Relaxed structures: Pnma Rb2ZnCl4(001) on Aea2 Si2CN4(100)

2 cells of Rb2ZnCl4(001) on 4 of Si2CN4(100), with [100] along [001]; the film is strained by +4.9% and −1.9% in the plane and −0.9% along its normal. The learned potential PET-MAD placed the film on the substrate, for up to three pairs of terminations. DFT then relaxed up to 6 Å on each side of the interface, with the rest of the substrate held and the rest of the film rigid, and the same atoms of each slab alone.

The interface (28 C, 48 Cl, 112 N, 24 Rb, 56 Si and 12 Zn atoms), relaxed in r2SCAN+rVV10:
280
Lattice="-9.6703 0 0 0 -13.9368 0 0 0 50.4" pbc="T T F"
N -5.568 -11.256 7.196
N -0.733 -11.256 7.196
N -7.986 -4.288 7.196
N -3.151 -4.288 7.196
N -7.784 -13.101 7.621
N -2.949 -13.101 7.621
N -5.366 -6.132 7.621
N -0.531 -6.132 7.621
Si -7.058 -11.605 7.689
Si -2.223 -11.605 7.689
N -4.987 -8.512 7.682
N -0.152 -8.512 7.682
C -5.122 -7.334 7.652
C -0.287 -7.334 7.652
Si -9.476 -4.636 7.689
Si -4.641 -4.636 7.689
N -7.405 -1.544 7.682
N -2.57 -1.544 7.682
C -7.54 -0.365 7.652
C -2.705 -0.365 7.652
Si -4.857 -10.147 8.211
Si -0.022 -10.147 8.211
Si -7.274 -3.179 8.211
Si -2.439 -3.179 8.211
N -8.007 -10.44 8.488
N -3.172 -10.44 8.488
N -5.59 -3.472 8.488
N -0.755 -3.472 8.488
N -5.573 -10.196 9.827
N -0.738 -10.196 9.827
N -7.99 -3.227 9.827
N -3.155 -3.227 9.827
Si -7.252 -9.835 9.946
Si -2.417 -9.835 9.946
Si -9.669 -2.866 9.946
Si -4.834 -2.866 9.946
N -7.523 -8.173 10.129
N -2.688 -8.173 10.129
N -5.106 -1.205 10.129
N -0.27 -1.205 10.129
C -7.47 -7.007 10.428
C -2.635 -7.007 10.428
C -5.052 -0.038 10.428
C -0.217 -0.038 10.428
N -5.063 -12.806 10.715
N -0.228 -12.806 10.715
N -7.481 -5.837 10.715
N -2.646 -5.837 10.715
Si -9.666 -11.149 11.054
Si -4.831 -11.149 11.054
Si -7.248 -4.181 11.054
Si -2.413 -4.181 11.054
N -7.998 -10.747 11.214
N -3.163 -10.747 11.214
N -5.581 -3.779 11.214
N -0.746 -3.779 11.214
N -5.572 -10.769 12.565
N -0.737 -10.769 12.565
N -7.989 -3.801 12.565
N -3.154 -3.801 12.565
Si -7.247 -11.121 12.72
Si -2.412 -11.121 12.72
Si -9.665 -4.153 12.72
Si -4.83 -4.153 12.72
N -7.527 -12.741 13.104
N -2.692 -12.741 13.104
N -5.109 -5.772 13.104
N -0.274 -5.772 13.104
C -5.077 -6.968 13.245
C -0.242 -6.968 13.245
C -7.495 0 13.245
C -2.66 0 13.245
N -5.109 -8.164 13.386
N -0.274 -8.164 13.386
N -7.527 -1.196 13.386
N -2.692 -1.196 13.386
Si -9.665 -9.784 13.771
Si -4.83 -9.784 13.771
Si -7.247 -2.816 13.771
Si -2.412 -2.816 13.771
N -7.989 -10.136 13.925
N -3.154 -10.136 13.925
N -5.572 -3.167 13.925
N -0.737 -3.167 13.925
N -5.572 -10.136 15.288
N -0.737 -10.136 15.288
N -7.989 -3.167 15.288
N -3.154 -3.167 15.288
Si -7.247 -9.784 15.443
Si -2.412 -9.784 15.443
Si -9.665 -2.816 15.443
Si -4.83 -2.816 15.443
N -7.527 -8.164 15.827
N -2.692 -8.164 15.827
N -5.109 -1.196 15.827
N -0.274 -1.196 15.827
C -7.495 -6.968 15.968
C -2.66 -6.968 15.968
C -5.077 0 15.968
C -0.242 0 15.968
N -5.109 -12.741 16.11
N -0.274 -12.741 16.11
N -7.527 -5.772 16.11
N -2.692 -5.772 16.11
Si -9.665 -11.121 16.494
Si -4.83 -11.121 16.494
Si -7.247 -4.153 16.494
Si -2.412 -4.153 16.494
N -7.989 -10.769 16.649
N -3.154 -10.769 16.649
N -5.572 -3.801 16.649
N -0.737 -3.801 16.649
N -5.572 -10.769 18.012
N -0.737 -10.769 18.012
N -7.989 -3.801 18.012
N -3.154 -3.801 18.012
Si -7.247 -11.121 18.166
Si -2.412 -11.121 18.166
Si -9.665 -4.153 18.166
Si -4.83 -4.153 18.166
N -7.527 -12.741 18.551
N -2.692 -12.741 18.551
N -5.109 -5.772 18.551
N -0.274 -5.772 18.551
C -5.077 -6.968 18.692
C -0.242 -6.968 18.692
C -7.495 0 18.692
C -2.66 0 18.692
N -5.109 -8.164 18.833
N -0.274 -8.164 18.833
N -7.527 -1.196 18.833
N -2.692 -1.196 18.833
Si -9.665 -9.784 19.218
Si -4.83 -9.784 19.218
Si -7.247 -2.816 19.218
Si -2.412 -2.816 19.218
N -7.989 -10.136 19.372
N -3.154 -10.136 19.372
N -5.572 -3.167 19.372
N -0.737 -3.167 19.372
N -5.566 -10.161 20.725
N -0.724 -10.126 20.737
N -8.001 -3.201 20.73
N -3.179 -3.179 20.726
Si -7.242 -9.787 20.893
Si -2.392 -9.731 20.864
Si -9.659 -2.762 20.881
Si -4.86 -2.838 20.902
N -0.142 -1.094 21.149
N -2.658 -8.088 21.209
N -7.476 -8.142 21.271
N -5.164 -1.209 21.289
C -5.041 -0.023 21.449
C -0.22 -13.871 21.457
C -7.519 -6.964 21.53
C -2.625 -6.911 21.469
N -4.969 -12.769 21.62
N -2.65 -5.74 21.749
N -0.353 -12.711 21.772
N -7.617 -5.793 21.81
Si -4.778 -11.125 21.922
Si -9.655 -11.065 21.995
Si -7.296 -4.129 22.01
Si -2.43 -4.079 21.985
N -7.963 -10.797 22.081
N -3.123 -10.681 22.09
N -5.599 -3.837 22.1
N -0.773 -3.659 22.137
N -5.538 -10.663 23.419
N -2.446 -0.879 23.367
N -0.702 -10.509 23.488
N -8.063 -3.594 23.486
N -3.198 -3.587 23.474
C -2.485 -13.65 23.708
Si -7.226 -11.009 23.664
Si -2.386 -10.838 23.666
Si -4.872 -3.978 23.685
Si -0.074 -3.888 23.72
N -7.373 -12.693 24.035
N -2.574 -12.508 24.083
N -4.881 -5.688 24.083
N -0.364 -5.525 24.186
Si -4.644 -9.518 24.287
C -5.093 -6.84 24.291
C -0.216 -6.721 24.289
Si -2.369 -2.313 24.286
C -7.45 -13.843 24.369
N -0.162 -7.918 24.439
N -5.343 -8.024 24.529
Si -9.411 -9.554 24.568
Si -7.163 -2.72 24.669
N -7.561 -1.062 24.749
N -7.845 -9.958 24.776
N -3.158 -9.882 24.804
N -5.588 -3.075 24.847
N -0.87 -2.847 24.817
Cl -3.24 -1.663 26.129
Rb -2.686 -5.219 26.402
Cl -8.06 -3.48 26.533
Cl -0.443 -10.122 26.625
Zn -0.408 -2.169 26.594
Rb -2.864 -12.132 26.919
Cl -9.649 -0.045 27.253
Rb -6.933 -8.677 27.411
Cl -5.983 -12.07 27.507
Cl -9.65 -6.597 27.501
Cl -5.632 -5.618 27.49
Rb -6.138 -1.371 27.608
Cl -3.404 -8.416 27.882
Zn -1.196 -8.379 28.005
Cl -1.23 -3.084 28.578
Zn -5.487 -12.247 29.698
Zn -5.509 -5.42 29.687
Cl -0.38 -9.121 29.989
Rb -9.396 -12.32 30.132
Cl -3.273 -12.528 30.161
Cl -6.53 -3.48 30.349
Rb -9.509 -5.405 30.425
Cl -3.422 -5.413 30.599
Cl -6.52 -0.11 30.62
Cl -6.384 -10.469 30.686
Cl -6.647 -7.101 30.674
Rb -3.425 -2.059 30.869
Rb -3.521 -8.791 31.017
Rb -8.127 -8.905 32.808
Rb -8.127 -1.937 32.808
Cl -1.395 -10.606 33.062
Cl -1.382 -7.22 33.069
Cl -1.395 -3.638 33.062
Cl -1.382 -0.252 33.069
Cl -4.931 -8.909 33.845
Cl -4.931 -1.94 33.845
Cl -7.87 -12.384 33.899
Cl -7.87 -5.416 33.899
Rb -4.357 -12.391 33.982
Rb -4.357 -5.423 33.982
Zn -0.455 -12.391 34.054
Zn -0.455 -5.422 34.054
Zn -5.798 -8.908 35.951
Rb -1.895 -8.91 36.03
Zn -5.798 -1.939 35.951
Rb -1.895 -1.942 36.03
Cl -8.051 -8.906 36.11
Cl -8.051 -1.937 36.11
Cl -1.314 -12.388 36.163
Cl -1.314 -5.419 36.163
Cl -4.856 -10.69 36.946
Cl -4.869 -7.11 36.938
Cl -4.856 -3.722 36.946
Cl -4.869 -0.142 36.938
Rb -7.792 -12.389 37.199
Rb -7.792 -5.421 37.199
Rb -2.856 -12.385 39.075
Rb -2.856 -5.417 39.075
Cl -9.559 -10.677 39.443
Cl -9.559 -3.708 39.443
Cl -9.554 -7.121 39.45
Cl -9.554 -0.152 39.45
Rb -6.577 -8.902 39.914
Cl -3.107 -8.899 39.918
Rb -6.577 -1.933 39.914
Cl -3.107 -1.931 39.918
Cl -6.001 -12.4 39.956
Cl -6.001 -5.431 39.956
Zn -0.886 -8.9 40.417
Zn -0.886 -1.931 40.417
Zn -5.356 -12.384 42.149
Zn -5.356 -5.416 42.149
Rb -9.08 -12.382 42.261
Rb -9.08 -5.414 42.261
Cl -3.095 -12.383 42.414
Cl -3.095 -5.415 42.414
Cl -0.458 -8.904 42.631
Cl -0.458 -1.936 42.631
Cl -6.359 -10.565 42.983
Cl -6.364 -7.221 43.013
Cl -6.359 -3.597 42.983
Cl -6.364 -0.252 43.013
Rb -3.613 -8.892 43.172
Rb -3.613 -1.923 43.172

The strained slab of Pnma Rb2ZnCl4(001) alone (48 Cl, 24 Rb and 12 Zn atoms), relaxed in r2SCAN+rVV10:
84
Lattice="-9.6703 0 0 0 -13.9368 0 0 0 30.24" pbc="T T F"
Cl -9.637 -10.154 6.739
Cl -9.643 -3.17 6.7
Rb -2.576 -12.02 7.273
Rb -2.576 -5.043 7.276
Cl -9.553 -13.636 7.822
Cl -5.754 -12.264 7.779
Cl -9.548 -6.662 7.794
Cl -5.747 -5.323 7.788
Cl -3.151 -8.667 7.992
Cl -3.152 -1.707 7.977
Rb -6.882 -8.874 8.134
Zn -0.87 -8.655 8.133
Rb -6.909 -1.934 8.139
Zn -0.875 -1.698 8.125
Zn -5.364 -12.377 9.986
Zn -5.355 -5.412 9.999
Cl -0.209 -9.175 10.282
Cl -0.217 -2.256 10.264
Cl -3.154 -12.373 10.54
Cl -3.145 -5.406 10.541
Rb -9.343 -12.443 10.807
Rb -9.357 -5.513 10.808
Cl -6.358 -0.237 10.932
Cl -6.355 -10.621 11.008
Cl -6.349 -7.207 10.951
Cl -6.348 -3.65 11.009
Rb -3.37 -8.919 11.268
Rb -3.364 -1.946 11.26
Rb -8.106 -8.919 13.177
Rb -8.106 -1.95 13.177
Cl -1.374 -10.62 13.43
Cl -1.361 -7.234 13.437
Cl -1.374 -3.651 13.43
Cl -1.361 -0.265 13.437
Cl -4.91 -8.922 14.214
Cl -4.91 -1.954 14.214
Cl -7.85 -12.398 14.267
Cl -7.85 -5.43 14.267
Rb -4.336 -12.405 14.35
Zn -0.434 -12.405 14.422
Rb -4.336 -5.436 14.35
Zn -0.434 -5.436 14.422
Zn -5.777 -8.921 16.319
Zn -5.777 -1.953 16.319
Rb -1.874 -8.924 16.398
Rb -1.874 -1.955 16.398
Cl -1.293 -12.402 16.531
Cl -8.03 -8.919 16.478
Cl -1.293 -5.433 16.531
Cl -8.03 -1.951 16.478
Cl -4.836 -10.704 17.315
Cl -4.848 -7.124 17.306
Cl -4.836 -3.736 17.315
Cl -4.848 -0.156 17.306
Rb -7.771 -12.403 17.567
Rb -7.771 -5.435 17.567
Rb -2.835 -12.399 19.444
Rb -2.835 -5.431 19.444
Cl -9.538 -10.691 19.812
Cl -9.534 -7.135 19.819
Cl -9.538 -3.722 19.812
Cl -9.534 -0.166 19.819
Cl -5.981 -12.414 20.324
Rb -6.556 -8.915 20.282
Cl -3.086 -8.913 20.286
Cl -5.981 -5.445 20.324
Rb -6.556 -1.947 20.282
Cl -3.086 -1.945 20.286
Zn -0.866 -8.914 20.785
Zn -0.866 -1.945 20.785
Zn -5.335 -12.398 22.517
Zn -5.335 -5.43 22.517
Rb -9.059 -12.396 22.63
Rb -9.059 -5.428 22.63
Cl -3.074 -12.397 22.783
Cl -3.074 -5.429 22.783
Cl -0.437 -8.918 23
Cl -0.437 -1.95 23
Cl -6.338 -10.579 23.351
Cl -6.343 -7.234 23.381
Cl -6.338 -3.611 23.351
Cl -6.343 -0.266 23.381
Rb -3.592 -8.905 23.541
Rb -3.592 -1.937 23.541
